Relaxed surfaces of SiC (P63mc)

Miller indices refer to the conventional cell with roughly a = 3.1 Å, c = 15.1 Å. A slab's termination, or an adsorbate's site, needn't be the most stable one. Unless it was free, the lattice is the bulk crystal's, which may come from another functional.

A (11-20) slab (42 C and 42 Si atoms), relaxed in r2SCAN:
84
Lattice="5.3322 0 0 0 15.1064 0 0 0 22.9556" pbc="T T F"
C 3.561 6.872 6.843
C 1.771 14.425 6.843
C 0.039 1.82 6.927
C 1.781 4.377 6.86
C 5.293 9.374 6.927
C 3.551 11.93 6.86
Si 0.195 0.084 7.105
Si 1.606 2.634 7.083
Si 3.364 5.138 7.093
Si 5.138 7.638 7.105
Si 3.726 10.187 7.083
Si 1.969 12.691 7.093
Si 0.878 5.024 8.338
Si 2.672 7.539 8.328
Si 4.455 12.577 8.338
Si 2.66 15.092 8.328
C 2.676 1.869 8.379
Si 4.433 2.496 8.363
C 4.451 4.374 8.377
C 0.907 6.9 8.387
C 2.656 9.422 8.379
Si 0.899 10.049 8.363
C 0.881 11.928 8.377
C 4.425 14.454 8.387
C 5.315 1.89 9.942
Si 1.76 2.519 9.948
C 1.758 4.407 9.93
Si 3.539 5.034 9.946
C 3.548 6.923 9.928
Si 5.332 7.55 9.949
C 0.017 9.443 9.942
Si 3.572 10.072 9.948
C 3.574 11.961 9.93
Si 1.793 12.587 9.946
C 1.784 14.477 9.928
Si 0.001 15.103 9.949
C 2.661 1.887 11.478
Si 4.438 2.51 11.478
C 4.438 4.4 11.478
Si 0.887 5.025 11.478
C 0.895 6.912 11.478
Si 2.674 7.544 11.478
C 2.671 9.44 11.478
Si 0.894 10.063 11.478
C 0.894 11.953 11.478
Si 4.446 12.579 11.478
C 4.437 14.465 11.478
Si 2.658 15.097 11.478
C 5.315 1.89 13.013
Si 1.76 2.519 13.007
C 1.758 4.407 13.026
Si 3.539 5.034 13.009
C 3.548 6.923 13.027
Si 5.332 7.55 13.007
C 0.017 9.443 13.013
Si 3.572 10.072 13.007
C 3.574 11.961 13.026
Si 1.793 12.587 13.009
C 1.784 14.477 13.027
Si 0.001 15.103 13.007
C 2.676 1.869 14.576
Si 4.433 2.496 14.593
C 4.451 4.374 14.579
Si 0.878 5.024 14.617
C 0.907 6.9 14.569
Si 2.672 7.539 14.627
C 2.656 9.422 14.576
Si 0.899 10.049 14.593
C 0.881 11.928 14.579
Si 4.455 12.577 14.617
C 4.425 14.454 14.569
Si 2.66 15.092 14.627
Si 0.195 0.084 15.85
Si 1.606 2.634 15.873
Si 3.364 5.138 15.863
Si 5.138 7.638 15.85
Si 3.726 10.187 15.873
Si 1.969 12.691 15.863
C 0.039 1.82 16.028
C 5.293 9.374 16.028
C 1.781 4.377 16.096
C 3.561 6.872 16.113
C 3.551 11.93 16.096
C 1.771 14.425 16.113

A (10-10) slab (24 C and 24 Si atoms), relaxed in r2SCAN:
48
Lattice="3.0785 0 0 0 15.1064 0 0 0 24.3843" pbc="T T F"
Si 0 0.111 7.013
C 0 1.825 6.971
Si 1.539 2.599 7.611
C 1.539 14.37 7.611
C 1.539 4.409 7.813
Si 1.539 12.541 7.867
Si 0 5.139 8.466
C 0 11.815 8.546
C 0 6.99 8.748
Si 0 9.911 8.789
Si 1.539 0.048 9.485
C 1.539 1.914 9.479
Si 1.539 7.534 9.539
C 1.539 9.42 9.634
Si 0 2.57 10.329
C 0 14.455 10.318
C 0 4.452 10.392
Si 0 12.576 10.429
Si 1.539 5.064 11.26
C 1.539 11.957 11.301
C 1.539 6.941 11.38
Si 1.539 10.078 11.406
Si 0 0.006 12.141
C 0 1.904 12.117
Si 0 7.559 12.243
C 0 9.457 12.267
Si 1.539 2.525 12.978
C 1.539 14.494 13.004
C 1.539 4.404 13.084
Si 1.539 12.617 13.125
Si 0 5.022 13.955
C 0 12.005 13.992
C 0 6.902 14.066
Si 0 10.123 14.056
C 1.539 1.867 14.75
Si 1.539 15.087 14.845
Si 1.539 7.601 14.899
C 1.539 9.467 14.905
Si 0 2.358 15.596
C 0 14.544 15.637
C 0 4.262 15.838
Si 0 12.692 15.918
Si 1.539 4.988 16.518
C 1.539 11.963 16.571
C 1.539 6.817 16.773
Si 1.539 10.153 16.774
Si 0 7.664 17.371
C 0 9.379 17.413

A (10-11) slab (48 C and 48 Si atoms), relaxed in r2SCAN with the first 48 atoms held:
96
Lattice="6.157 0 0 1.5393 15.3399 0 0 0 23.2387" pbc="T T F"
Si 1.539 4.185 9.486
Si 4.618 4.185 9.486
Si 1.539 14.413 9.486
Si 4.618 14.413 9.486
C 3.079 0.938 9.815
C 6.157 0.938 9.815
C 1.539 6.044 9.814
C 4.618 6.044 9.814
Si 3.079 11.778 9.923
Si 6.157 11.778 9.923
C 3.079 13.637 10.251
C 6.157 13.637 10.251
Si 1.539 9.147 10.361
Si 4.618 9.147 10.361
C 1.539 11.006 10.689
C 4.618 11.006 10.689
Si 1.539 1.399 10.799
Si 4.618 1.399 10.799
Si 3.079 6.512 10.799
Si 6.157 6.512 10.799
C 1.539 3.259 11.127
C 4.618 3.259 11.127
C 3.079 8.377 11.128
C 6.157 8.377 11.128
Si 3.079 3.722 12.111
Si 6.157 3.722 12.111
Si 3.079 13.95 12.111
Si 6.157 13.95 12.111
C 1.539 0.475 12.44
C 4.618 0.475 12.44
C 3.079 5.581 12.439
C 6.157 5.581 12.439
Si 1.539 11.314 12.549
Si 4.618 11.314 12.549
C 1.539 13.174 12.877
C 4.618 13.174 12.877
Si 3.079 8.683 12.987
Si 6.157 8.683 12.987
C 3.079 10.543 13.315
C 6.157 10.543 13.315
Si 3.079 0.936 13.424
Si 6.157 0.936 13.424
Si 1.539 6.048 13.424
Si 4.618 6.048 13.424
C 3.079 2.795 13.752
C 6.157 2.795 13.752
C 1.539 7.913 13.753
C 4.618 7.913 13.753
Si 3.457 4.781 7.049
Si 5.779 4.78 7.048
Si 1.536 12.202 7.087
Si 4.621 12.202 7.107
Si 3.078 14.956 7.116
Si 6.158 14.961 7.113
C 3.067 6.496 7.231
C 6.17 6.495 7.232
C 1.539 1.331 7.276
C 4.618 1.336 7.283
C 1.538 14.048 7.558
C 4.619 14.048 7.558
Si 3.074 9.669 8.025
Si 6.161 9.668 8.027
C 3.076 11.455 7.988
C 6.159 11.453 7.995
Si 3.075 1.847 8.111
Si 6.161 1.847 8.11
Si 1.54 6.899 8.107
Si 4.618 6.949 8.077
C 3.058 3.684 8.5
C 6.177 3.684 8.503
C 1.54 8.801 8.452
C 4.618 8.825 8.461
Si 1.539 13.378 14.745
Si 1.482 3.213 14.78
Si 4.675 3.213 14.78
Si 4.618 13.47 14.792
C 1.539 15.188 14.942
C 3.078 0.066 15.125
C 1.537 5.035 15.139
C 4.62 5.036 15.14
Si 3.087 10.906 15.311
Si 6.148 10.906 15.314
C 3.087 12.753 15.435
C 6.149 12.753 15.436
Si 4.617 8.246 15.699
Si 1.54 8.253 15.697
C 1.54 10.077 15.788
C 4.617 10.063 15.796
Si 3.078 5.754 15.867
Si 6.158 5.759 15.878
Si 1.442 0.32 15.975
Si 4.715 0.321 15.976
C 0.692 2.075 16.187
C 5.464 2.074 16.186
C 3.077 7.425 16.244
C 6.159 7.43 16.244

A (21-30) slab (66 C and 66 Si atoms), relaxed in r2SCAN:
132
Lattice="8.145 0 0 0 15.1064 0 0 0 24.8045" pbc="T T F"
C 0.034 1.819 6.945
Si 0.15 0.101 7.089
C 1.762 4.403 7.188
C 1.719 14.385 7.175
Si 1.532 2.678 7.372
Si 1.905 12.664 7.417
C 3.518 6.894 7.537
C 3.496 11.908 7.53
Si 3.262 5.15 7.726
Si 3.657 10.161 7.789
C 5.231 9.376 7.942
C 5.269 1.831 7.964
C 6.927 14.384 8.049
Si 5.277 0.118 8.064
Si 6.924 2.615 8.063
Si 5.021 7.624 8.104
C 6.962 4.415 8.176
Si 0.473 5.129 8.333
C 0.52 11.804 8.342
Si 7.036 12.617 8.413
C 0.597 6.974 8.575
Si 0.618 9.957 8.685
C 2.345 1.875 8.833
Si 2.311 7.518 8.796
C 2.347 9.412 8.849
Si 2.332 15.104 8.775
Si 4.074 2.519 9.16
C 4.092 4.391 9.195
Si 4.08 12.575 9.151
C 4.051 14.442 9.188
Si 5.858 5.009 9.464
Si 5.843 10.026 9.545
C 5.815 11.93 9.548
C 5.853 6.905 9.574
Si 7.571 0.046 9.908
C 7.553 1.896 9.862
Si 7.598 7.523 9.865
C 7.563 9.42 9.94
Si 1.137 2.556 10.186
C 1.153 4.434 10.186
C 1.162 14.46 10.166
Si 1.191 12.587 10.274
Si 2.885 5.041 10.54
C 2.925 11.95 10.537
C 2.921 6.933 10.564
Si 2.936 10.061 10.594
Si 4.636 0.013 10.884
C 4.636 1.894 10.877
Si 4.661 7.539 10.914
C 4.679 9.444 10.917
Si 6.388 2.525 11.191
C 6.39 4.407 11.221
C 6.387 14.467 11.199
Si 6.399 12.589 11.261
Si 8.139 5.034 11.518
C 0.003 6.921 11.592
Si 0.013 10.062 11.614
C 0.001 11.951 11.558
C 1.74 1.891 11.861
Si 1.753 7.544 11.893
C 1.758 9.442 11.911
Si 1.732 15.103 11.88
Si 3.483 2.515 12.207
C 3.495 4.404 12.232
C 3.474 14.467 12.208
Si 3.482 12.581 12.253
Si 5.245 5.028 12.551
C 5.253 6.914 12.597
Si 5.243 10.068 12.597
C 5.232 11.957 12.573
C 6.968 1.889 12.894
Si 6.995 7.55 12.925
C 6.986 9.444 12.943
Si 6.974 15.097 12.911
Si 0.568 2.509 13.191
C 0.581 4.397 13.247
C 0.579 14.474 13.213
Si 0.588 12.588 13.286
Si 2.328 5.036 13.544
C 2.34 6.914 13.606
Si 2.339 10.078 13.614
C 2.337 11.961 13.584
C 4.048 1.89 13.887
Si 4.091 7.566 13.92
C 4.091 9.448 13.927
Si 4.065 15.093 13.89
Si 5.791 2.508 14.21
C 5.805 14.486 14.241
C 5.802 4.397 14.267
Si 5.842 12.595 14.265
Si 7.536 5.034 14.53
C 7.565 6.907 14.639
Si 7.59 10.109 14.618
C 7.574 11.988 14.618
C 1.164 1.867 14.865
Si 1.156 7.599 14.897
C 1.173 9.449 14.943
Si 1.129 15.076 14.939
C 2.874 14.458 15.23
Si 2.884 2.473 15.26
C 2.912 4.376 15.257
Si 2.868 12.563 15.34
C 4.675 6.888 15.617
Si 4.653 10.072 15.644
C 4.635 11.944 15.609
Si 4.647 5.022 15.653
C 6.38 1.859 15.955
Si 6.394 7.551 16.029
C 6.382 9.428 15.971
Si 6.416 15.071 16.009
Si 8.109 2.404 16.12
C 8.13 14.527 16.229
Si 1.69 5.064 16.391
C 0.062 4.251 16.462
Si 0.109 12.682 16.472
C 1.764 11.968 16.629
Si 3.706 0.071 16.701
Si 3.45 7.671 16.74
Si 1.803 10.168 16.742
C 1.8 6.831 16.755
C 3.458 9.385 16.841
C 3.495 1.823 16.862
Si 5.07 2.608 17.016
Si 5.465 12.704 17.079
C 5.231 4.354 17.275
C 5.209 14.447 17.267
Si 6.822 5.111 17.387
Si 7.195 10.231 17.433
C 7.008 6.832 17.629
C 6.965 11.957 17.616
Si 0.431 7.654 17.715
C 0.548 9.372 17.86

A (10-12) slab (30 C and 30 Si atoms), relaxed in r2SCAN with the first 24 atoms held:
60
Lattice="3.0785 0 0 0 16.0199 0 0 0 26.5009" pbc="T T F"
C 0 7.134 11.053
C 1.539 9.799 11.051
C 0 12.467 11.05
C 1.539 15.144 11.053
Si 0 2.38 11.26
C 0 4.161 11.888
Si 0 15.437 12.099
C 0 1.198 12.727
Si 1.539 4.461 12.936
Si 0 7.131 12.937
Si 1.539 9.799 12.936
Si 0 12.47 12.936
C 1.539 6.246 13.567
C 0 8.912 13.565
C 1.539 11.579 13.564
C 0 14.256 13.567
Si 1.539 1.493 13.774
C 1.539 3.273 14.402
Si 1.539 14.55 14.613
C 1.539 0.31 15.241
Si 0 8.911 15.45
Si 0 3.573 15.45
Si 1.539 6.244 15.451
Si 1.539 11.583 15.45
C 0 5.136 7.33
Si 1.539 11.514 7.704
C 0 3.819 7.764
Si 1.539 5.968 7.922
Si 0 8.827 8.191
Si 0 14.248 8.179
C 1.539 7.864 8.362
C 0 10.604 8.48
C 1.539 13.271 8.471
C 0 15.919 8.615
Si 1.539 3.376 8.735
Si 1.539 0.308 9.509
C 1.539 5.087 9.561
C 1.539 2.099 10.143
Si 0 10.679 10.405
Si 1.539 13.371 10.438
Si 0 5.354 10.509
Si 1.539 8.007 10.459
C 1.539 8.024 16.04
C 0 5.358 16.051
C 0 10.719 16.078
C 1.539 13.362 16.056
Si 0 0.598 16.276
C 0 2.334 16.916
Si 0 13.705 17.055
C 0 15.438 17.707
Si 1.539 2.734 17.902
Si 1.539 8.075 18.025
Si 0 5.296 18.052
Si 0 10.692 18.061
C 0 7.13 18.346
C 1.539 4.408 18.451
C 1.539 9.845 18.502
C 0 12.551 18.632
Si 1.539 15.817 18.804
Si 1.539 13.364 19.275

A (20-21) slab (96 C and 96 Si atoms), relaxed in r2SCAN with the first 88 atoms held:
192
Lattice="6.157 0 0 1.5393 30.3303 0 0 0 25.1734" pbc="T T F"
C 1.539 9.176 10.346
C 4.618 9.176 10.346
C 1.539 29.389 10.345
C 4.618 29.389 10.345
Si 3.079 19.906 10.401
Si 6.157 19.906 10.401
Si 3.079 2.197 10.622
Si 6.157 2.197 10.622
C 3.079 21.787 10.567
C 6.157 21.787 10.567
C 3.079 4.078 10.788
C 6.157 4.078 10.788
Si 1.539 14.814 10.844
Si 4.618 14.814 10.844
Si 3.079 24.925 10.844
Si 6.157 24.925 10.844
C 1.539 16.7 11.01
C 4.618 16.7 11.01
C 3.079 26.806 11.01
C 6.157 26.806 11.01
Si 3.079 12.226 11.507
Si 6.157 12.226 11.507
Si 1.539 22.338 11.508
Si 4.618 22.338 11.508
Si 1.539 4.624 11.729
Si 4.618 4.624 11.729
C 3.079 14.107 11.673
C 6.157 14.107 11.673
C 1.539 24.224 11.674
C 4.618 24.224 11.674
C 1.539 6.504 11.895
C 4.618 6.504 11.895
Si 3.079 17.245 11.95
Si 6.157 17.245 11.95
C 3.079 19.126 12.116
C 6.157 19.126 12.116
Si 1.539 9.643 12.172
Si 4.618 9.643 12.172
Si 1.539 29.862 12.172
Si 4.618 29.862 12.172
C 3.079 1.418 12.338
C 6.157 1.418 12.338
C 1.539 11.523 12.338
C 4.618 11.523 12.338
Si 3.079 7.055 12.835
Si 6.157 7.055 12.835
Si 3.079 27.274 12.835
Si 6.157 27.274 12.835
C 3.079 8.942 13.002
C 6.157 8.942 13.002
C 3.079 29.155 13.001
C 6.157 29.155 13.001
Si 1.539 19.672 13.057
Si 4.618 19.672 13.057
C 1.539 21.552 13.223
C 4.618 21.552 13.223
Si 1.539 1.962 13.278
Si 4.618 1.962 13.278
C 1.539 3.843 13.444
C 4.618 3.843 13.444
Si 3.079 14.579 13.499
Si 6.157 14.579 13.499
Si 1.539 24.691 13.499
Si 4.618 24.691 13.499
C 3.079 16.466 13.666
C 6.157 16.466 13.666
C 1.539 26.571 13.665
C 4.618 26.571 13.665
Si 1.539 11.992 14.163
Si 4.618 11.992 14.163
Si 3.079 22.103 14.163
Si 6.157 22.103 14.163
C 1.539 13.872 14.329
C 4.618 13.872 14.329
C 3.079 23.99 14.33
C 6.157 23.99 14.33
Si 3.079 4.389 14.384
Si 6.157 4.389 14.384
C 3.079 6.27 14.55
C 6.157 6.27 14.55
Si 1.539 17.01 14.606
Si 4.618 17.01 14.606
Si 3.079 9.408 14.827
Si 6.157 9.408 14.827
C 1.539 18.891 14.772
C 4.618 18.891 14.772
Si 3.079 29.627 14.827
Si 6.157 29.627 14.827
Si 0.021 0.111 7.09
Si 3.049 0.114 7.09
C 3.077 1.825 7.177
C 6.154 1.823 7.18
Si 3.053 27.644 7.267
C 3.076 29.544 7.626
C 6.151 29.568 7.582
Si 6.163 27.785 7.846
Si 1.538 2.49 7.914
Si 4.615 2.491 7.906
Si 1.186 20.273 7.87
Si 5.019 20.315 7.946
C 4.599 22.023 7.942
C 1.541 22.019 7.995
Si 1.554 25.124 8.148
C 1.538 4.275 8.29
C 4.617 4.276 8.289
C 1.543 27.009 8.311
C 4.594 27.006 8.295
Si 3.05 15.12 8.415
Si 6.187 15.124 8.415
Si 1.539 12.322 8.544
C 3.082 16.839 8.462
C 6.158 16.843 8.469
Si 4.628 25.198 8.482
Si 3.086 22.516 8.797
Si 6.144 22.56 8.77
C 4.619 14.249 8.901
Si 3.077 4.968 8.975
Si 6.157 4.969 8.974
C 1.539 14.236 8.956
C 3.082 24.435 8.986
C 6.176 24.448 8.998
Si 4.619 12.448 9.153
Si 1.546 17.458 9.236
Si 4.616 17.453 9.234
C 3.078 6.791 9.31
C 6.157 6.791 9.31
C 1.557 19.32 9.46
C 4.597 19.316 9.455
Si 3.075 30.121 9.515
Si 3.077 9.813 9.625
Si 6.158 9.813 9.625
C 3.059 11.688 9.598
C 6.177 11.687 9.598
Si 6.159 30.141 9.56
C 1.54 1.642 9.71
C 4.617 1.651 9.705
Si 1.539 7.275 10.124
Si 4.617 7.276 10.124
Si 1.537 27.516 10.192
Si 4.612 27.525 10.22
C 1.539 1.17 14.966
C 4.618 1.174 14.967
C 3.078 11.29 14.972
C 6.157 11.29 14.972
Si 4.618 6.841 15.49
Si 1.539 6.866 15.455
C 1.539 8.706 15.634
C 4.618 8.698 15.629
Si 1.539 27.15 15.603
Si 4.619 27.15 15.601
C 1.539 29.008 15.562
C 4.618 29.008 15.562
Si 3.079 1.645 15.815
Si 6.157 1.645 15.815
Si 3.022 19.405 15.761
Si 6.214 19.404 15.762
C 3.076 21.255 15.961
C 6.159 21.255 15.961
C 3.092 3.499 16.169
C 6.143 3.499 16.169
Si 1.539 14.226 16.179
Si 4.618 14.321 16.218
C 1.54 16.05 16.22
Si 3.08 24.518 16.233
Si 6.156 24.519 16.232
C 3.079 26.348 16.155
C 6.157 26.348 16.155
C 4.618 16.285 16.376
Si 1.539 22.047 16.632
Si 4.618 22.042 16.621
Si 1.539 4.201 16.737
C 1.539 23.747 16.849
C 4.618 23.742 16.849
Si 3.087 11.8 16.946
Si 6.149 11.8 16.946
C 3.087 13.65 16.91
C 6.149 13.65 16.91
Si 4.618 3.994 17.239
C 4.618 5.914 17.245
Si 2.981 16.638 17.189
Si 6.255 16.638 17.188
C 1.539 5.923 17.286
C 2.235 18.391 17.252
C 6.999 18.39 17.25
C 1.539 11.015 17.502
C 4.618 11 17.507
Si 1.539 9.194 17.561
Si 4.618 9.186 17.554
Si 3.1 6.698 17.932
Si 6.136 6.698 17.932
C 3.076 8.396 18.149
C 6.16 8.396 18.149

A (20-23) slab (96 C and 96 Si atoms), relaxed in r2SCAN with the first 84 atoms held:
192
Lattice="6.157 0 0 1.5393 31.2536 0 0 0 24.6206" pbc="T T F"
Si 1.539 8.6 10.244
Si 4.618 8.6 10.244
Si 3.079 19.015 10.243
Si 6.157 19.015 10.243
C 1.539 15.752 10.298
C 4.618 15.752 10.298
C 1.539 2.668 10.512
C 4.618 2.668 10.512
Si 3.079 5.937 10.458
Si 6.157 5.937 10.458
C 3.079 13.083 10.511
C 6.157 13.083 10.511
C 1.539 10.425 10.727
C 4.618 10.425 10.727
C 3.079 20.84 10.726
C 6.157 20.84 10.726
C 3.079 7.768 10.943
C 6.157 7.768 10.943
Si 3.079 29.207 11.102
Si 6.157 29.207 11.102
Si 3.079 16.129 11.317
Si 6.157 16.129 11.317
Si 1.539 26.544 11.317
Si 4.618 26.544 11.317
Si 3.079 3.047 11.531
Si 6.157 3.047 11.531
Si 3.079 23.885 11.532
Si 6.157 23.885 11.532
C 3.079 31.038 11.587
C 6.157 31.038 11.587
Si 1.539 21.223 11.747
Si 4.618 21.223 11.747
C 3.079 17.954 11.801
C 6.157 17.954 11.801
C 1.539 28.369 11.8
C 4.618 28.369 11.8
C 3.079 4.872 12.015
C 6.157 4.872 12.015
C 3.079 25.711 12.015
C 6.157 25.711 12.015
C 1.539 23.054 12.231
C 4.618 23.054 12.231
Si 3.079 13.239 12.391
Si 6.157 13.239 12.391
Si 3.079 0.161 12.606
Si 6.157 0.161 12.606
Si 1.539 10.576 12.605
Si 4.618 10.576 12.605
Si 3.079 7.917 12.821
Si 6.157 7.917 12.821
Si 1.539 18.333 12.82
Si 4.618 18.333 12.82
C 3.079 15.07 12.876
C 6.157 15.07 12.876
Si 1.539 5.255 13.035
Si 4.618 5.255 13.035
C 3.079 1.986 13.089
C 6.157 1.986 13.089
C 1.539 12.401 13.088
C 4.618 12.401 13.088
C 3.079 9.743 13.304
C 6.157 9.743 13.304
C 1.539 20.158 13.303
C 4.618 20.158 13.303
C 1.539 7.086 13.52
C 4.618 7.086 13.52
Si 1.539 28.525 13.68
Si 4.618 28.525 13.68
Si 1.539 15.446 13.895
Si 4.618 15.446 13.895
Si 3.079 25.862 13.894
Si 6.157 25.862 13.894
Si 1.539 2.365 14.109
Si 4.618 2.365 14.109
Si 1.539 23.203 14.109
Si 4.618 23.203 14.109
C 1.539 30.355 14.164
C 4.618 30.355 14.164
Si 3.079 20.541 14.324
Si 6.157 20.541 14.324
C 1.539 17.272 14.378
C 4.618 17.272 14.378
C 3.079 27.687 14.377
C 6.157 27.687 14.377
Si 1.536 11.838 7.253
Si 4.621 11.838 7.258
C 3.079 5.407 7.355
C 6.157 5.407 7.355
Si 3.078 14.607 7.508
Si 6.157 14.613 7.506
C 3.079 16.31 7.804
C 6.157 16.314 7.811
C 3.079 4.141 7.925
C 6.157 4.141 7.925
Si 1.539 6.302 7.853
Si 4.618 6.302 7.854
Si 3.078 9.201 7.916
Si 6.158 9.201 7.912
C 1.538 13.66 7.874
C 4.619 13.66 7.874
Si 1.16 19.812 7.866
Si 4.999 19.813 7.867
C 1.539 8.245 8.132
C 4.618 8.246 8.133
C 3.078 10.998 8.109
C 6.157 10.997 8.117
C 1.552 21.508 8.196
C 4.604 21.508 8.19
Si 3.041 27.219 8.535
Si 6.194 27.219 8.539
Si 1.543 16.782 8.668
Si 4.614 16.782 8.669
Si 1.539 29.975 8.787
Si 4.618 29.964 8.789
Si 1.539 3.789 8.939
Si 4.618 3.789 8.939
C 3.078 0.404 9.105
C 6.157 0.414 9.101
Si 3.08 21.835 9.097
Si 6.155 21.885 9.073
C 3.075 29.017 9.144
C 6.16 29.017 9.145
C 1.56 18.587 9.216
C 4.597 18.589 9.214
Si 1.543 24.598 9.25
Si 4.613 24.609 9.239
C 4.616 26.4 9.31
C 1.54 26.374 9.389
C 1.539 5.583 9.563
C 4.618 5.583 9.563
C 3.081 23.705 9.602
C 6.153 23.727 9.611
Si 1.539 13.927 9.829
Si 4.618 13.928 9.83
Si 1.539 0.855 9.98
Si 4.618 0.855 9.98
Si 3.078 11.248 10.019
Si 6.158 11.248 10.021
C 4.618 25.024 14.53
C 1.539 4.14 14.601
C 4.618 4.141 14.602
C 1.538 25.018 14.558
C 3.079 22.363 14.775
C 6.157 22.363 14.774
Si 1.539 12.425 14.973
Si 4.618 12.511 15.029
Si 3.079 30.781 15.122
Si 6.157 30.781 15.122
Si 3.086 9.907 15.313
Si 6.149 9.908 15.316
C 1.539 14.218 15.327
Si 3.022 17.612 15.439
Si 6.214 17.612 15.439
Si 1.539 7.168 15.499
Si 4.618 7.161 15.501
C 4.617 14.424 15.52
C 1.539 1.306 15.628
C 4.618 1.306 15.628
Si 3.078 4.607 15.559
Si 6.158 4.607 15.559
C 3.086 11.731 15.603
C 6.149 11.732 15.604
C 1.539 9.013 15.688
C 4.617 8.998 15.692
C 3.077 6.318 15.978
C 6.158 6.318 15.978
C 3.077 19.404 15.954
C 6.16 19.404 15.954
Si 6.255 14.65 16.372
Si 2.98 14.65 16.372
Si 3.073 27.876 16.373
Si 6.163 27.876 16.372
Si 4.616 25.278 16.471
Si 1.544 25.305 16.607
Si 3.078 1.789 16.686
Si 6.157 1.788 16.686
C 0.841 16.362 16.733
C 2.237 16.364 16.735
Si 1.54 20.074 16.745
Si 4.618 20.071 16.733
Si 3.08 22.575 16.74
Si 6.157 22.57 16.735
C 4.618 27.072 16.846
C 3.079 29.771 16.784
C 6.157 29.771 16.784
C 3.086 24.401 16.939
C 6.153 24.399 16.92
C 1.54 27.095 16.901
C 1.54 21.718 17.232
C 4.618 21.714 17.231
Si 1.54 30.629 17.366
Si 4.618 30.632 17.364
